Relaxed structures from a DFT study of Ni substituting for Al at the metastable form of the coincidence interface of NiAl(110) with N-terminated wurtzite AlN(000-1)

They can include metastable forms and reference structures, such as a clean host or a free molecule. Learned potentials proposed many of the starting structures, and made any amorphous part.

A slab (Al97N44Ni55, net moment 6.8 μB), relaxed in r2SCAN with the first 38 atoms held:
196
Lattice="0 8.0993 0 -11.4542 0 0 0 0 35.63" pbc="T T F"
N -9.821 0.411 13.834
N -4.625 1.876 13.835
N -7.736 2.589 13.781
N -10.871 3.323 13.76
N -2.55 4.084 13.802
N -5.661 4.83 13.828
N -8.753 5.549 13.825
N -0.423 6.28 13.809
N -3.589 7.029 13.772
N -6.723 7.764 13.758
N -1.492 1.144 13.863
Al -2.197 5.852 14.303
Al -3.248 0.661 14.429
Al -6.376 1.395 14.372
Al -9.485 2.189 14.405
Al -10.5 5.042 14.375
Al -5.342 6.616 14.374
Al -1.157 2.929 14.454
Al -4.289 3.638 14.496
Al -7.391 4.315 14.469
Al -8.442 7.317 14.474
Al -0.1 8.026 14.504
Ni -9.312 3.598 16.742
Ni -6.408 7.71 16.663
Ni -3.569 7.716 16.778
Al -7.868 1.613 16.922
Al -4.984 1.639 16.898
Al -2.144 1.629 16.937
Ni -6.478 3.649 16.888
Ni -0.73 3.635 16.87
Ni -3.63 3.664 16.94
Ni -9.245 7.667 16.92
Al -10.753 1.602 16.951
Al -10.72 5.675 17.004
Al -7.865 5.667 16.959
Al -5.024 5.658 16.972
Al -2.141 5.668 17.018
Ni -0.677 7.699 16.954
N -6.366 1.45 6.546
N -4.283 3.671 6.541
N -10.532 5.139 6.515
N -0.119 8.079 6.5
N -3.243 0.728 6.624
N -9.49 2.199 6.629
N -1.164 2.924 6.631
N -7.407 4.399 6.619
N -2.197 5.879 6.639
N -5.324 6.611 6.552
N -8.446 7.353 6.626
Al -9.89 0.412 6.948
Al -1.443 1.11 6.947
Al -4.662 1.942 6.921
Al -5.611 4.864 6.919
Al -0.391 6.337 6.904
Al -6.646 7.802 6.928
Al -7.696 2.593 6.962
Al -10.859 3.439 6.965
Al -2.587 4.093 6.974
Al -8.841 5.564 6.952
Al -3.629 7.045 6.976
N -9.813 0.405 8.892
N -1.506 1.153 8.892
N -4.601 1.864 8.894
N -7.755 2.628 8.901
N -10.869 3.333 8.91
N -2.522 4.093 8.911
N -5.671 4.809 8.892
N -8.77 5.562 8.896
N -0.459 6.295 8.902
N -3.558 7.034 8.92
N -6.716 7.764 8.903
Al -3.238 0.702 9.441
Al -6.358 1.427 9.38
Al -9.488 2.158 9.433
Al -1.162 2.898 9.439
Al -4.287 3.633 9.395
Al -7.402 4.382 9.434
Al -10.53 5.114 9.389
Al -2.183 5.85 9.442
Al -5.333 6.575 9.38
Al -8.447 7.32 9.431
Al -0.121 8.058 9.394
N -6.363 1.452 11.326
N -9.49 2.177 11.346
N -4.291 3.659 11.337
N -10.521 5.129 11.338
N -5.331 6.599 11.326
N -8.465 7.338 11.348
N -0.123 8.087 11.344
N -3.239 0.723 11.366
N -1.17 2.917 11.353
N -7.407 4.394 11.354
N -2.197 5.866 11.37
Al -6.712 7.788 11.837
Al -9.833 0.425 11.903
Al -1.493 1.164 11.92
Al -4.625 1.907 11.886
Al -7.742 2.629 11.862
Al -10.872 3.365 11.854
Al -2.551 4.099 11.882
Al -5.661 4.844 11.888
Al -8.776 5.579 11.893
Al -0.437 6.321 11.871
Al -3.59 7.057 11.851
Al -10.717 3.633 18.892
Al -7.888 3.632 18.89
Al -5.025 3.645 18.928
Al -2.143 3.646 18.925
Al -10.717 7.69 18.941
Al -7.833 7.693 18.891
Al -5.022 7.705 18.856
Al -2.168 7.702 18.914
Ni -9.286 1.591 18.953
Ni -6.435 1.634 18.954
Ni -3.594 1.637 18.979
Ni -0.718 1.614 18.978
Ni -9.27 5.664 18.989
Ni -6.447 5.655 18.997
Ni -3.605 5.678 18.971
Ni -0.699 5.671 18.973
Ni -9.297 3.641 20.935
Ni -0.704 3.642 20.934
Ni -6.438 7.693 20.937
Ni -3.591 7.701 20.94
Al -10.725 1.617 20.968
Al -7.869 1.616 20.969
Al -5.017 1.617 20.97
Al -2.146 1.618 20.979
Ni -6.446 3.644 20.957
Ni -3.582 3.645 20.963
Al -10.729 5.667 20.975
Al -7.87 5.668 20.987
Al -5.007 5.675 20.979
Al -2.145 5.674 20.974
Ni -9.283 7.691 20.963
Ni -0.714 7.696 20.966
Ni -9.301 1.619 22.991
Ni -6.443 1.629 22.983
Ni -3.594 1.617 22.983
Ni -0.69 1.614 22.992
Al -10.722 3.644 22.989
Al -7.883 3.641 22.985
Al -5.017 3.644 22.986
Al -2.133 3.644 22.971
Ni -9.306 5.673 22.992
Ni -6.436 5.656 22.978
Ni -3.577 5.671 22.991
Ni -0.703 5.673 22.995
Al -10.719 7.695 22.993
Al -7.86 7.697 23.006
Al -5.028 7.695 23.001
Al -2.144 7.695 23
Al -10.706 1.593 25.04
Al -7.863 1.625 25.001
Al -5.039 1.618 25.021
Al -2.158 1.618 24.954
Ni -6.47 3.649 25.022
Ni -3.579 3.646 24.98
Ni -0.689 3.636 25.008
Al -10.744 5.694 25.019
Al -7.855 5.667 24.975
Al -5.019 5.68 25.001
Al -2.141 5.676 24.995
Ni -9.269 7.686 25.048
Ni -3.616 7.7 25.034
Ni -0.658 7.704 25.041
Ni -9.293 3.647 25.056
Ni -6.479 7.702 25.114
Ni -0.774 1.629 26.929
Ni -9.29 5.661 26.886
Ni -9.261 1.636 26.972
Ni -6.498 1.643 27.046
Ni -3.555 1.604 26.971
Al -4.984 3.645 26.968
Al -2.159 3.661 26.986
Ni -6.439 5.67 26.977
Ni -3.587 5.701 26.999
Ni -0.713 5.668 27.02
Al -2.119 7.688 26.963
Al -10.696 3.646 27.088
Ni -10.643 7.722 27.126
Al -5.085 7.716 27.129
Al -7.908 3.647 27.189
Al -7.97 7.68 27.238
Al -10.823 1.467 28.831
Ni -7.962 5.531 28.834
Ni -0.792 3.638 28.881
Ni -6.221 3.699 28.893
Ni -3.555 3.662 28.923
Al -10.593 5.872 28.889
Ni -3.501 7.699 28.903
Ni -0.848 7.67 28.894
Al -4.961 1.627 29.026
Al -5.029 5.729 29.062
Al -2.155 5.654 29.143
Al -2.158 1.634 29.153

A slab (Al97N44Ni55, net moment 6.8 μB), relaxed in r2SCAN with the first 38 atoms held:
196
Lattice="0 8.0993 0 -11.4542 0 0 0 0 35.63" pbc="T T F"
N -9.821 0.411 13.834
N -4.625 1.876 13.835
N -7.736 2.589 13.781
N -10.871 3.323 13.76
N -2.55 4.084 13.802
N -5.661 4.83 13.828
N -8.753 5.549 13.825
N -0.423 6.28 13.809
N -3.589 7.029 13.772
N -6.723 7.764 13.758
N -1.492 1.144 13.863
Al -2.197 5.852 14.303
Al -3.248 0.661 14.429
Al -6.376 1.395 14.372
Al -9.485 2.189 14.405
Al -10.5 5.042 14.375
Al -5.342 6.616 14.374
Al -1.157 2.929 14.454
Al -4.289 3.638 14.496
Al -7.391 4.315 14.469
Al -8.442 7.317 14.474
Al -0.1 8.026 14.504
Ni -9.312 3.598 16.742
Ni -6.408 7.71 16.663
Ni -3.569 7.716 16.778
Al -7.868 1.613 16.922
Al -4.984 1.639 16.898
Al -2.144 1.629 16.937
Ni -6.478 3.649 16.888
Ni -0.73 3.635 16.87
Ni -3.63 3.664 16.94
Ni -9.245 7.667 16.92
Al -10.753 1.602 16.951
Al -10.72 5.675 17.004
Al -7.865 5.667 16.959
Al -5.024 5.658 16.972
Al -2.141 5.668 17.018
Ni -0.677 7.699 16.954
N -6.367 1.45 6.546
N -4.283 3.671 6.541
N -10.532 5.139 6.515
N -0.119 8.079 6.5
N -3.243 0.728 6.624
N -9.49 2.199 6.629
N -1.165 2.924 6.631
N -7.407 4.399 6.619
N -2.197 5.879 6.639
N -5.324 6.611 6.552
N -8.446 7.353 6.626
Al -9.891 0.412 6.948
Al -1.443 1.11 6.947
Al -4.662 1.942 6.921
Al -5.61 4.864 6.919
Al -0.391 6.337 6.904
Al -6.646 7.802 6.928
Al -7.696 2.593 6.961
Al -10.859 3.439 6.965
Al -2.588 4.093 6.973
Al -8.842 5.564 6.952
Al -3.629 7.044 6.976
N -9.813 0.405 8.892
N -1.506 1.153 8.892
N -4.601 1.864 8.894
N -7.755 2.628 8.901
N -10.869 3.333 8.909
N -2.522 4.093 8.911
N -5.671 4.809 8.892
N -8.77 5.562 8.896
N -0.459 6.295 8.902
N -3.558 7.034 8.92
N -6.716 7.764 8.903
Al -3.238 0.702 9.441
Al -6.358 1.428 9.38
Al -9.488 2.158 9.433
Al -1.162 2.898 9.438
Al -4.287 3.632 9.395
Al -7.402 4.382 9.434
Al -10.53 5.114 9.389
Al -2.183 5.85 9.442
Al -5.333 6.575 9.38
Al -8.447 7.32 9.43
Al -0.121 8.057 9.394
N -6.363 1.452 11.326
N -9.49 2.177 11.346
N -4.291 3.659 11.337
N -10.521 5.129 11.338
N -5.331 6.599 11.326
N -8.465 7.338 11.348
N -0.123 8.086 11.344
N -3.239 0.723 11.366
N -1.17 2.917 11.352
N -7.407 4.394 11.354
N -2.197 5.866 11.37
Al -6.712 7.788 11.837
Al -9.833 0.425 11.903
Al -1.493 1.164 11.92
Al -4.625 1.907 11.886
Al -7.742 2.629 11.862
Al -10.872 3.365 11.854
Al -2.551 4.099 11.882
Al -5.661 4.844 11.889
Al -8.776 5.579 11.894
Al -0.437 6.321 11.871
Al -3.59 7.057 11.851
Al -10.713 3.633 18.889
Al -7.886 3.632 18.89
Al -5.028 3.646 18.927
Al -2.144 3.646 18.923
Al -10.716 7.69 18.942
Al -7.833 7.693 18.892
Al -5.022 7.704 18.855
Al -2.167 7.702 18.914
Ni -9.286 1.59 18.955
Ni -6.434 1.635 18.953
Ni -3.597 1.638 18.976
Ni -0.716 1.614 18.976
Ni -9.269 5.666 18.994
Ni -6.447 5.655 19
Ni -3.607 5.679 18.968
Ni -0.697 5.671 18.972
Ni -9.294 3.641 20.934
Ni -0.698 3.642 20.923
Ni -6.435 7.693 20.934
Ni -3.595 7.7 20.94
Al -10.723 1.617 20.97
Al -7.865 1.615 20.969
Al -5.017 1.617 20.973
Al -2.149 1.619 20.971
Ni -6.448 3.644 20.964
Ni -3.588 3.646 20.953
Al -10.729 5.667 20.981
Al -7.866 5.668 20.991
Al -5.009 5.674 20.984
Al -2.148 5.673 20.97
Ni -9.281 7.691 20.97
Ni -0.712 7.696 20.969
Ni -9.289 1.61 22.989
Ni -6.445 1.624 22.988
Ni -3.587 1.616 22.989
Ni -0.705 1.608 22.984
Al -10.721 3.643 22.983
Al -7.88 3.641 22.992
Al -5.024 3.643 22.983
Al -2.13 3.642 22.952
Ni -9.295 5.678 22.998
Ni -6.44 5.658 22.992
Ni -3.573 5.666 22.998
Ni -0.719 5.678 22.997
Al -10.72 7.693 22.996
Al -7.855 7.695 23.011
Al -5.022 7.693 23.001
Al -2.156 7.693 22.989
Ni -3.597 3.634 24.925
Al -10.712 1.615 24.999
Al -7.863 1.618 25.02
Al -5.034 1.612 25.021
Al -2.15 1.661 24.991
Ni -6.471 3.65 25.043
Ni -0.682 3.634 24.98
Al -2.143 5.622 25.04
Al -10.74 5.674 24.994
Al -7.858 5.675 25.007
Al -5.007 5.683 25.006
Ni -3.583 7.7 25.028
Ni -0.707 7.699 25.011
Ni -9.272 3.651 25.058
Ni -9.281 7.692 25.071
Ni -6.457 7.698 25.105
Ni -0.733 1.647 26.946
Al -4.906 3.652 26.945
Ni -2.182 3.675 26.915
Ni -9.327 5.688 26.935
Ni -9.3 1.608 26.991
Ni -3.543 1.608 26.978
Al -10.73 3.647 27.035
Ni -6.409 5.663 26.991
Ni -3.574 5.721 27.024
Ni -0.694 5.678 27.024
Al -2.124 7.704 26.989
Ni -6.478 1.658 27.052
Al -10.705 7.709 27.098
Al -5.047 7.725 27.117
Al -7.919 3.641 27.202
Al -7.875 7.679 27.221
Ni -0.819 3.676 28.818
Ni -7.944 5.499 28.835
Ni -6.183 3.711 28.852
Ni -3.524 3.687 28.885
Ni -3.497 7.721 28.917
Ni -0.778 7.708 28.92
Al -10.846 1.672 28.962
Al -4.928 1.654 29.037
Al -10.656 5.639 29.008
Al -2.146 1.655 29.099
Al -4.997 5.738 29.078
Al -2.136 5.692 29.108

A slab (Al97N44Ni55, net moment 6.8 μB), relaxed in r2SCAN with the first 38 atoms held:
196
Lattice="0 8.0993 0 -11.4542 0 0 0 0 35.63" pbc="T T F"
N -9.821 0.411 13.834
N -4.625 1.876 13.835
N -7.736 2.589 13.781
N -10.871 3.323 13.76
N -2.55 4.084 13.802
N -5.661 4.83 13.828
N -8.753 5.549 13.825
N -0.423 6.28 13.809
N -3.589 7.029 13.772
N -6.723 7.764 13.758
N -1.492 1.144 13.863
Al -2.197 5.852 14.303
Al -3.248 0.661 14.429
Al -6.376 1.395 14.372
Al -9.485 2.189 14.405
Al -10.5 5.042 14.375
Al -5.342 6.616 14.374
Al -1.157 2.929 14.454
Al -4.289 3.638 14.496
Al -7.391 4.315 14.469
Al -8.442 7.317 14.474
Al -0.1 8.026 14.504
Ni -9.312 3.598 16.742
Ni -6.408 7.71 16.663
Ni -3.569 7.716 16.778
Al -7.868 1.613 16.922
Al -4.984 1.639 16.898
Al -2.144 1.629 16.937
Ni -6.478 3.649 16.888
Ni -0.73 3.635 16.87
Ni -3.63 3.664 16.94
Ni -9.245 7.667 16.92
Al -10.753 1.602 16.951
Al -10.72 5.675 17.004
Al -7.865 5.667 16.959
Al -5.024 5.658 16.972
Al -2.141 5.668 17.018
Ni -0.677 7.699 16.954
N -6.366 1.45 6.545
N -4.283 3.671 6.541
N -10.532 5.139 6.515
N -0.119 8.079 6.5
N -3.243 0.728 6.624
N -9.49 2.199 6.629
N -1.164 2.924 6.631
N -7.407 4.399 6.618
N -2.197 5.879 6.639
N -5.324 6.611 6.552
N -8.446 7.353 6.626
Al -9.891 0.412 6.948
Al -1.443 1.111 6.947
Al -4.662 1.942 6.921
Al -5.611 4.864 6.919
Al -0.391 6.336 6.904
Al -6.646 7.803 6.928
Al -7.696 2.594 6.961
Al -10.859 3.439 6.965
Al -2.587 4.093 6.974
Al -8.842 5.564 6.952
Al -3.63 7.044 6.976
N -9.813 0.405 8.892
N -1.506 1.153 8.892
N -4.601 1.864 8.894
N -7.755 2.628 8.901
N -10.869 3.333 8.91
N -2.522 4.093 8.912
N -5.671 4.809 8.892
N -8.77 5.562 8.896
N -0.459 6.295 8.902
N -3.558 7.034 8.92
N -6.716 7.764 8.903
Al -3.238 0.702 9.441
Al -6.358 1.428 9.38
Al -9.488 2.158 9.433
Al -1.162 2.898 9.439
Al -4.287 3.632 9.395
Al -7.402 4.382 9.434
Al -10.53 5.114 9.389
Al -2.183 5.85 9.442
Al -5.333 6.575 9.38
Al -8.447 7.32 9.431
Al -0.121 8.058 9.394
N -6.363 1.452 11.326
N -9.49 2.177 11.346
N -4.291 3.659 11.337
N -10.521 5.129 11.338
N -5.331 6.599 11.326
N -8.465 7.338 11.349
N -0.123 8.087 11.344
N -3.239 0.723 11.366
N -1.17 2.917 11.353
N -7.407 4.394 11.354
N -2.197 5.866 11.37
Al -6.712 7.788 11.837
Al -9.833 0.425 11.903
Al -1.493 1.164 11.92
Al -4.625 1.907 11.886
Al -7.742 2.629 11.862
Al -10.872 3.365 11.854
Al -2.551 4.099 11.882
Al -5.661 4.844 11.889
Al -8.776 5.579 11.894
Al -0.437 6.321 11.871
Al -3.59 7.057 11.851
Al -10.717 3.633 18.894
Al -7.885 3.632 18.892
Al -5.025 3.645 18.932
Al -2.145 3.646 18.927
Al -10.714 7.69 18.937
Al -7.833 7.693 18.891
Al -5.025 7.705 18.85
Al -2.169 7.701 18.91
Ni -9.286 1.591 18.955
Ni -6.433 1.635 18.954
Ni -3.597 1.637 18.976
Ni -0.718 1.614 18.976
Ni -9.269 5.664 18.993
Ni -6.446 5.653 18.999
Ni -3.608 5.678 18.968
Ni -0.699 5.671 18.972
Ni -9.293 3.64 20.934
Ni -0.704 3.641 20.942
Ni -6.433 7.693 20.931
Ni -3.599 7.699 20.922
Al -10.725 1.618 20.967
Al -7.865 1.616 20.967
Al -5.016 1.619 20.976
Al -2.151 1.62 20.973
Ni -6.446 3.643 20.968
Ni -3.586 3.645 20.974
Al -10.73 5.665 20.978
Al -7.866 5.667 20.988
Al -5.007 5.672 20.986
Al -2.15 5.671 20.971
Ni -9.281 7.691 20.965
Ni -0.712 7.695 20.95
Ni -9.292 1.618 22.984
Ni -6.447 1.633 22.989
Ni -3.587 1.622 22.996
Ni -0.706 1.613 22.983
Al -10.724 3.644 22.988
Al -7.884 3.641 22.996
Al -5.016 3.642 23.001
Al -2.131 3.643 22.978
Ni -9.296 5.672 22.992
Ni -6.442 5.65 22.99
Ni -3.572 5.662 23.004
Ni -0.717 5.674 22.994
Al -10.715 7.693 22.98
Al -7.856 7.695 23
Al -5.028 7.693 22.992
Al -2.157 7.693 22.97
Al -10.711 1.626 24.999
Al -7.869 1.617 25.018
Al -5.04 1.623 25.021
Al -2.145 1.565 24.995
Ni -6.476 3.645 25.047
Ni -3.548 3.64 24.991
Ni -0.713 3.637 25.014
Al -10.738 5.659 24.991
Al -7.864 5.668 25.003
Al -5.016 5.666 25.005
Al -2.136 5.729 25.039
Ni -3.638 7.7 24.993
Ni -0.649 7.703 24.964
Ni -9.287 3.644 25.074
Ni -9.271 7.688 25.054
Ni -6.477 7.694 25.091
Ni -9.328 5.672 26.936
Ni -2.117 7.677 26.886
Ni -9.301 1.599 26.994
Ni -3.547 1.578 26.972
Ni -0.729 1.607 26.953
Al -4.955 3.635 26.971
Al -2.15 3.649 27
Ni -6.421 5.651 26.988
Ni -3.579 5.703 27.009
Ni -0.686 5.667 27.028
Al -10.719 7.694 27.047
Ni -6.491 1.642 27.055
Al -10.719 3.63 27.091
Al -5.05 7.707 27.072
Al -7.915 3.633 27.21
Al -7.885 7.667 27.226
Ni -7.951 5.507 28.84
Ni -3.482 7.698 28.818
Ni -0.803 7.684 28.829
Ni -6.194 3.698 28.892
Ni -3.544 3.661 28.933
Ni -0.795 3.654 28.918
Al -10.849 1.587 28.968
Al -4.936 1.606 29.025
Al -10.656 5.696 29.013
Al -2.15 1.623 29.102
Al -5.004 5.745 29.064
Al -2.142 5.675 29.099

A slab (Al97N44Ni55, net moment 7.4 μB), relaxed in r2SCAN with the first 38 atoms held:
196
Lattice="0 8.0993 0 -11.4542 0 0 0 0 35.63" pbc="T T F"
N -9.821 0.411 13.834
N -4.625 1.876 13.835
N -7.736 2.589 13.781
N -10.871 3.323 13.76
N -2.55 4.084 13.802
N -5.661 4.83 13.828
N -8.753 5.549 13.825
N -0.423 6.28 13.809
N -3.589 7.029 13.772
N -6.723 7.764 13.758
N -1.492 1.144 13.863
Al -2.197 5.852 14.303
Al -3.248 0.661 14.429
Al -6.376 1.395 14.372
Al -9.485 2.189 14.405
Al -10.5 5.042 14.375
Al -5.342 6.616 14.374
Al -1.157 2.929 14.454
Al -4.289 3.638 14.496
Al -7.391 4.315 14.469
Al -8.442 7.317 14.474
Al -0.1 8.026 14.504
Ni -9.312 3.598 16.742
Ni -6.408 7.71 16.663
Ni -3.569 7.716 16.778
Al -7.868 1.613 16.922
Al -4.984 1.639 16.898
Al -2.144 1.629 16.937
Ni -6.478 3.649 16.888
Ni -0.73 3.635 16.87
Ni -3.63 3.664 16.94
Ni -9.245 7.667 16.92
Al -10.753 1.602 16.951
Al -10.72 5.675 17.004
Al -7.865 5.667 16.959
Al -5.024 5.658 16.972
Al -2.141 5.668 17.018
Ni -0.677 7.699 16.954
N -6.366 1.45 6.546
N -4.283 3.671 6.541
N -10.532 5.139 6.515
N -0.119 8.079 6.5
N -3.243 0.728 6.624
N -9.49 2.199 6.629
N -1.165 2.924 6.631
N -7.407 4.399 6.618
N -2.197 5.879 6.639
N -5.324 6.611 6.552
N -8.446 7.353 6.626
Al -9.891 0.412 6.948
Al -1.443 1.11 6.947
Al -4.662 1.942 6.921
Al -5.611 4.865 6.919
Al -0.391 6.337 6.904
Al -6.646 7.802 6.928
Al -7.696 2.593 6.961
Al -10.859 3.439 6.965
Al -2.588 4.093 6.974
Al -8.842 5.564 6.952
Al -3.63 7.044 6.976
N -9.813 0.405 8.892
N -1.506 1.153 8.892
N -4.601 1.864 8.894
N -7.755 2.628 8.901
N -10.869 3.333 8.91
N -2.522 4.093 8.911
N -5.671 4.809 8.892
N -8.77 5.562 8.895
N -0.459 6.295 8.902
N -3.558 7.034 8.92
N -6.716 7.764 8.903
Al -3.238 0.702 9.441
Al -6.358 1.428 9.38
Al -9.488 2.158 9.433
Al -1.162 2.898 9.439
Al -4.287 3.633 9.395
Al -7.402 4.382 9.434
Al -10.53 5.114 9.389
Al -2.183 5.85 9.442
Al -5.333 6.575 9.38
Al -8.447 7.32 9.431
Al -0.121 8.058 9.394
N -6.363 1.452 11.326
N -9.49 2.177 11.346
N -4.291 3.659 11.337
N -10.521 5.129 11.338
N -5.331 6.599 11.326
N -8.465 7.338 11.348
N -0.123 8.087 11.344
N -3.239 0.723 11.365
N -1.17 2.917 11.353
N -7.407 4.394 11.354
N -2.197 5.866 11.37
Al -6.712 7.788 11.837
Al -9.833 0.425 11.903
Al -1.494 1.164 11.92
Al -4.625 1.907 11.886
Al -7.742 2.629 11.862
Al -10.872 3.365 11.854
Al -2.551 4.099 11.882
Al -5.661 4.844 11.888
Al -8.776 5.579 11.894
Al -0.437 6.321 11.871
Al -3.59 7.057 11.851
Al -10.714 3.633 18.892
Al -7.885 3.632 18.89
Al -5.028 3.646 18.928
Al -2.144 3.646 18.924
Al -10.715 7.691 18.939
Al -7.831 7.693 18.892
Al -5.023 7.705 18.856
Al -2.17 7.701 18.913
Ni -9.281 1.591 18.954
Ni -6.434 1.635 18.951
Ni -3.599 1.638 18.976
Ni -0.719 1.614 18.979
Ni -9.265 5.666 18.992
Ni -6.448 5.655 18.996
Ni -3.609 5.678 18.97
Ni -0.699 5.671 18.974
Ni -9.286 3.641 20.934
Ni -0.703 3.641 20.933
Ni -6.435 7.693 20.937
Ni -3.599 7.7 20.94
Al -10.719 1.618 20.961
Al -7.86 1.615 20.974
Al -5.02 1.618 20.975
Al -2.155 1.618 20.973
Ni -6.448 3.643 20.962
Ni -3.59 3.646 20.96
Al -10.724 5.666 20.974
Al -7.861 5.668 20.994
Al -5.013 5.673 20.985
Al -2.153 5.672 20.97
Ni -9.277 7.691 20.964
Ni -0.712 7.695 20.959
Ni -9.293 1.611 22.985
Ni -6.435 1.624 23.008
Ni -3.604 1.616 22.996
Ni -0.695 1.607 22.964
Al -10.721 3.644 22.978
Al -7.88 3.64 22.995
Al -5.024 3.641 22.994
Al -2.129 3.642 22.959
Ni -9.295 5.677 22.995
Ni -6.431 5.657 23.01
Ni -3.59 5.665 22.999
Ni -0.71 5.678 22.976
Al -10.717 7.692 22.985
Al -7.854 7.695 23.008
Al -5.026 7.692 23.006
Al -2.159 7.693 22.98
Al -2.137 1.607 24.948
Ni -3.531 3.634 24.937
Al -10.717 1.619 24.996
Al -7.872 1.609 25.014
Ni -6.517 3.649 25.032
Ni -0.695 3.64 25.005
Al -10.743 5.669 24.989
Al -7.863 5.682 25.006
Al -2.138 5.681 24.988
Ni -3.622 7.702 25.026
Ni -0.685 7.697 25.002
Al -5.033 1.678 25.078
Ni -9.297 3.648 25.058
Al -5.002 5.614 25.054
Ni -9.282 7.689 25.059
Ni -6.438 7.697 25.09
Ni -0.738 1.629 26.939
Ni -4.945 3.628 26.912
Ni -9.333 5.687 26.929
Ni -9.306 1.602 26.986
Ni -3.506 1.596 26.973
Al -2.196 3.664 26.963
Ni -6.419 5.647 27
Ni -3.553 5.716 27.016
Ni -0.702 5.676 27.013
Al -2.126 7.692 26.974
Ni -6.509 1.661 27.054
Al -10.708 3.642 27.081
Al -10.693 7.703 27.097
Al -5.067 7.721 27.113
Al -7.915 3.64 27.175
Al -7.868 7.672 27.212
Ni -6.207 3.734 28.834
Ni -7.966 5.474 28.837
Al -4.928 1.693 28.947
Ni -3.53 3.695 28.889
Ni -0.813 3.673 28.882
Ni -3.493 7.724 28.897
Ni -0.779 7.702 28.915
Al -10.836 1.642 28.956
Al -10.646 5.66 29.014
Al -4.99 5.728 29.029
Al -2.142 1.649 29.161
Al -2.134 5.694 29.157
